Relaxed structures from a DFT study of the aqueous equilibrium [Pd(NH3)2(H2O)2]²⁺ ⇌ [Pd(NH3)2(OH)(H2O)]⁺ + H⁺

They can include metastable forms and fragments. Learned potentials proposed many of the starting structures.

A dissolved species (10 H, 2 N, 2 O and 1 Pd atoms, charge +2, singlet), relaxed in B3LYP-D4 in a continuum of water:
15
pbc="F F F"
Pd 0.12 -0.087 -0.173
N -0.827 1.542 0.559
H -1.733 1.293 0.972
H -1.003 2.225 -0.185
H -0.275 2.011 1.286
N 0.272 -0.817 1.708
H 0.797 -1.699 1.72
H -0.651 -1.001 2.117
H 0.761 -0.161 2.328
O -0.002 0.622 -2.132
O 1.147 -1.754 -0.909
H 1.219 -1.739 -1.88
H -0.914 0.653 -2.472
H 0.736 -2.609 -0.69
H 0.352 1.521 -2.251

A dissolved species (10 H, 2 N, 2 O and 1 Pd atoms, charge +2, singlet), relaxed in B3LYP-D4 in a continuum of water:
15
pbc="F F F"
Pd -0.038 0.112 0.062
N 1.468 -1.216 0.289
H 2.055 -0.953 1.088
H 2.069 -1.254 -0.542
H 1.116 -2.165 0.46
N -0.73 -0.956 -1.506
H -1.027 -1.896 -1.221
H -1.54 -0.487 -1.924
H -0.02 -1.065 -2.239
O 0.708 1.177 1.702
O -1.613 1.461 -0.216
H 1.12 2.021 1.443
H 0.012 1.414 2.341
H -1.313 2.387 -0.245
H -2.266 1.422 0.506

A dissolved species (10 H, 2 N, 2 O and 1 Pd atoms, charge +2, singlet), relaxed in B3LYP-D4 in a continuum of water:
15
pbc="F F F"
Pd 0.059 -0.101 0.059
N 0.66 1.697 -0.635
H 1.668 1.815 -0.487
H 0.479 1.796 -1.64
H 0.182 2.47 -0.157
N -1.839 0.334 -0.477
H -2.182 1.184 -0.016
H -1.922 0.477 -1.49
H -2.464 -0.436 -0.218
O 2.041 -0.509 0.591
O -0.611 -1.954 0.766
H 2.39 -1.295 0.133
H 2.141 -0.698 1.542
H -0.425 -2.078 1.714
H -0.176 -2.701 0.317

A dissolved species (10 H, 2 N, 2 O and 1 Pd atoms, charge +2, singlet), relaxed in B3LYP-D4 in a continuum of water:
15
pbc="F F F"
Pd -0.084 0.106 0.087
N 1.46 -1.185 0.291
H 2.055 -0.93 1.087
H 2.053 -1.198 -0.546
H 1.127 -2.142 0.451
N -0.736 -0.959 -1.5
H -0.976 -1.922 -1.239
H -1.578 -0.524 -1.893
H -0.033 -1.006 -2.245
O 0.554 1.177 1.765
O -1.705 1.402 -0.174
H 1.501 1.403 1.77
H 0.083 2.024 1.868
H -1.429 2.324 -0.326
H -2.293 1.43 0.602

A dissolved species (10 H, 2 N, 2 O and 1 Pd atoms, charge +2, singlet), relaxed in B3LYP-D4 in a continuum of water:
15
pbc="F F F"
Pd -0.026 0.124 0.049
N 1.477 -1.205 0.284
H 2.072 -0.929 1.072
H 2.071 -1.259 -0.551
H 1.124 -2.15 0.474
N -0.719 -0.951 -1.515
H -1.024 -1.886 -1.223
H -1.524 -0.478 -1.939
H -0.007 -1.07 -2.244
O 0.734 1.203 1.673
O -1.598 1.475 -0.241
H 0.806 2.157 1.49
H 0.165 1.133 2.461
H -1.297 2.4 -0.27
H -2.253 1.438 0.479

A dissolved species with 12 outer waters (34 H, 2 N, 14 O and 1 Pd atoms, charge +2, singlet), relaxed in B3LYP-D4 in a continuum of water:
51
pbc="F F F"
Pd 0.224 0.471 -1.031
N 2.088 -0.33 -0.996
H 2.781 0.366 -0.707
H 2.379 -0.72 -1.904
H 2.09 -1.087 -0.296
N -0.173 -0.4 -2.817
H -0.851 -1.158 -2.688
H -0.601 0.284 -3.448
H 0.664 -0.791 -3.28
O 0.577 1.325 0.828
O -1.722 1.193 -1.045
H 1.528 1.583 1.041
H -0.03 2.07 1.084
H -1.73 2.188 -1.157
H -2.112 1.023 -0.131
O -1.738 3.852 -1.043
H -0.947 4.251 -1.439
H -1.561 3.832 -0.075
O 3.093 1.778 1.348
H 3.272 2.43 2.043
H 3.38 0.902 1.72
O -2.711 0.685 1.354
H -3.532 0.188 1.111
H -2.08 0.033 1.736
O 1.654 -2.214 1.29
H 0.82 -1.847 1.673
H 1.636 -3.166 1.468
O -1.322 3.086 1.573
H -1.267 3.541 2.428
H -1.995 2.378 1.678
O 3.763 -0.709 2.189
H 3.847 -0.811 3.149
H 3.012 -1.299 1.93
O -3.725 -0.392 -2.196
H -3.009 0.231 -1.943
H -4.258 0.086 -2.85
O -4.836 -0.682 0.325
H -5.697 -0.242 0.375
H -4.549 -0.586 -0.617
O 2.327 -4.212 -3.728
H 3.195 -4.641 -3.652
H 1.94 -4.589 -4.534
O 2.401 -1.463 -3.696
H 2.424 -2.448 -3.766
H 2.925 -1.131 -4.44
O -0.504 -0.799 2.254
H -0.413 -0.735 3.234
H -0.044 -0.01 1.891
O -0.271 -0.742 5.006
H 0.585 -0.398 5.308
H -0.927 -0.174 5.44

A dissolved species (9 H, 2 N, 2 O and 1 Pd atoms, charge +1, singlet), relaxed in B3LYP-D4 in a continuum of water:
14
pbc="F F F"
Pd -0.116 -0.063 0.363
N 1.06 1.041 -0.94
H 0.501 1.699 -1.493
H 1.759 1.595 -0.436
H 1.569 0.449 -1.603
N -1.065 -0.913 -1.22
H -1.706 -1.66 -0.936
H -0.397 -1.323 -1.881
H -1.617 -0.219 -1.737
O -1.18 -1.083 1.704
O 0.828 0.843 2.014
H -1.935 -1.533 1.298
H 0.505 0.444 2.842
H 1.794 0.722 2.026

A dissolved species (9 H, 2 N, 2 O and 1 Pd atoms, charge +1, singlet), relaxed in B3LYP-D4 in a continuum of water:
14
pbc="F F F"
Pd 0.306 0.032 -0.243
N -0.894 1.623 0.154
H -0.72 1.988 1.097
H -1.886 1.37 0.104
H -0.744 2.396 -0.501
N -0.6 -1.025 1.294
H -1.61 -1.126 1.15
H -0.473 -0.564 2.201
H -0.216 -1.97 1.384
O 1.256 0.975 -1.718
O 1.607 -1.577 -0.64
H 2.075 -1.413 -1.479
H 0.74 1.724 -2.049
H 1.159 -2.433 -0.755

A dissolved species (9 H, 2 N, 2 O and 1 Pd atoms, charge +1, singlet), relaxed in B3LYP-D4 in a continuum of water:
14
pbc="F F F"
Pd -0.114 -0.14 0.069
N 0.612 -1.423 -1.373
H 0.448 -1.066 -2.32
H 1.621 -1.577 -1.279
H 0.154 -2.337 -1.307
N -0.856 1.128 1.517
H -0.44 2.06 1.437
H -1.872 1.242 1.448
H -0.656 0.786 2.462
O 1.151 1.421 -0.6
O -1.27 -1.624 0.666
H -1.864 -1.309 1.364
H 2.094 1.182 -0.555
H 0.992 1.657 -1.53

A dissolved species (9 H, 2 N, 2 O and 1 Pd atoms, charge +1, singlet), relaxed in B3LYP-D4 in a continuum of water:
14
pbc="F F F"
Pd -0.158 -0.069 0.135
N -1.93 0.983 0.218
H -2.415 0.977 -0.685
H -1.777 1.964 0.471
H -2.565 0.579 0.912
N 1.603 -1.141 0.068
H 1.932 -1.409 1.001
H 2.356 -0.605 -0.374
H 1.493 -2.006 -0.471
O 0.567 1.35 -1.26
O -0.955 -1.321 1.438
H 1.414 1.744 -0.987
H -0.305 -2.002 1.667
H 0.74 0.956 -2.133

A dissolved species with 12 outer waters (33 H, 2 N, 14 O and 1 Pd atoms, charge +1, singlet), relaxed in B3LYP-D4 in a continuum of water:
50
pbc="F F F"
Pd -0.984 -0.487 -0.701
N -1.986 1.157 -0.068
H -1.395 1.607 0.647
H -2.895 0.924 0.353
H -2.125 1.835 -0.826
N -1.733 -1.565 0.881
H -2.681 -1.266 1.144
H -1.114 -1.416 1.689
H -1.758 -2.568 0.683
O -0.13 0.563 -2.206
O 0.171 -2.143 -1.24
H 0.712 -2.009 -2.058
H -0.655 1.347 -2.455
H -0.246 -3.053 -1.211
O -4.341 -0.113 1.309
H -4.675 0.192 2.166
H -5.135 -0.356 0.807
O 0.644 -4.562 1.551
H 1.287 -5.28 1.647
H 1.184 -3.746 1.413
O 1.729 1.748 -0.712
H 2.465 1.097 -0.685
H 1.042 1.302 -1.293
O 1.712 -1.034 -3.105
H 1.793 -1.18 -4.059
H 1.026 -0.314 -2.974
O -0.878 -4.492 -0.723
H -0.694 -5.244 -1.307
H -0.33 -4.645 0.09
O 0.745 4.254 -1.243
H 1.286 4.779 -1.851
H 1.27 3.44 -1.067
O 1.885 -2.141 0.941
H 1.435 -1.545 1.589
H 1.292 -2.133 0.156
O 1.229 4.204 2.971
H 1.252 4.126 3.937
H 0.657 4.97 2.804
O 0.335 1.925 1.638
H 0.641 2.72 2.128
H 0.891 1.88 0.82
O 3.425 -0.49 -0.874
H 2.955 -0.743 -1.696
H 3.014 -1.048 -0.18
O -1.498 3.074 -2.36
H -1.794 3.548 -3.151
H -0.721 3.581 -2.021
O 0.465 -0.557 2.699
H 0.78 -0.529 3.614
H 0.446 0.387 2.389
